Relaxed surfaces of Ti4SiC2 (P63/mmc)

Miller indices refer to the conventional cell with roughly a = 3.1 Å, c = 22.4 Å. A slab's termination, or an adsorbate's site, needn't be the most stable one. Unless it was free, the lattice is the bulk crystal's, which may come from another functional.

A (0001) slab with H added as an adsorbate (C12HSi6Ti24), relaxed in r2SCAN with the first 33 atoms held:
43
Lattice="0 5.2929 0 -4.5838 2.6464 0 0 0 34.672" pbc="T T F"
Ti -1.528 0.882 6.121
Ti -3.056 3.529 6.121
Ti 0 3.529 6.121
C -3.056 1.764 7.225
C 0 1.764 7.225
C -1.528 4.411 7.225
Ti 0 0 8.43
Ti -1.528 2.646 8.43
Ti -3.056 5.293 8.43
Si -1.528 0.882 10.455
Si -3.056 3.529 10.455
Si 0 3.529 10.455
Ti 0 0 12.491
Ti -1.528 2.646 12.491
Ti -3.056 5.293 12.491
C -3.056 1.764 13.662
C 0 1.764 13.662
C -1.528 4.411 13.662
Ti -1.528 0.882 14.808
Ti -3.056 3.529 14.808
Ti 0 3.529 14.808
Ti -3.056 1.764 17.364
Ti 0 1.764 17.364
Ti -1.528 4.411 17.364
C -1.528 0.882 18.511
C -3.056 3.529 18.511
C 0 3.529 18.511
Ti 0 0 19.681
Ti -1.528 2.646 19.681
Ti -3.056 5.293 19.681
Si -3.056 1.764 21.718
Si 0 1.764 21.718
Si -1.528 4.411 21.718
Ti -4.582 2.645 23.73
Ti -1.526 2.645 23.745
Ti -3.054 5.292 23.745
C -1.521 0.878 24.936
C -3.058 3.525 24.936
C -4.582 6.179 24.936
Ti -3.084 1.781 26.043
Ti -4.582 4.375 26.042
Ti -1.496 4.427 26.042
H -4.583 2.646 27.047

A (0001) slab with H added as an adsorbate (C12HSi6Ti24), relaxed in r2SCAN with the first 33 atoms held:
43
Lattice="0 5.2929 0 -4.5838 2.6464 0 0 0 34.672" pbc="T T F"
Ti -1.528 0.882 6.121
Ti -3.056 3.529 6.121
Ti 0 3.529 6.121
C -3.056 1.764 7.225
C 0 1.764 7.225
C -1.528 4.411 7.225
Ti 0 0 8.43
Ti -1.528 2.646 8.43
Ti -3.056 5.293 8.43
Si -1.528 0.882 10.455
Si -3.056 3.529 10.455
Si 0 3.529 10.455
Ti 0 0 12.491
Ti -1.528 2.646 12.491
Ti -3.056 5.293 12.491
C -3.056 1.764 13.662
C 0 1.764 13.662
C -1.528 4.411 13.662
Ti -1.528 0.882 14.808
Ti -3.056 3.529 14.808
Ti 0 3.529 14.808
Ti -3.056 1.764 17.364
Ti 0 1.764 17.364
Ti -1.528 4.411 17.364
C -1.528 0.882 18.511
C -3.056 3.529 18.511
C 0 3.529 18.511
Ti 0 0 19.681
Ti -1.528 2.646 19.681
Ti -3.056 5.293 19.681
Si -3.056 1.764 21.718
Si 0 1.764 21.718
Si -1.528 4.411 21.718
Ti -4.561 2.634 23.75
Ti -1.528 2.672 23.75
Ti -3.078 5.28 23.75
C -1.528 0.882 24.833
C -3.056 3.529 24.991
C 0 3.529 24.991
Ti -2.991 1.727 26.061
Ti -0.065 1.727 26.061
Ti -1.528 4.486 26.061
H -1.528 0.882 27.22
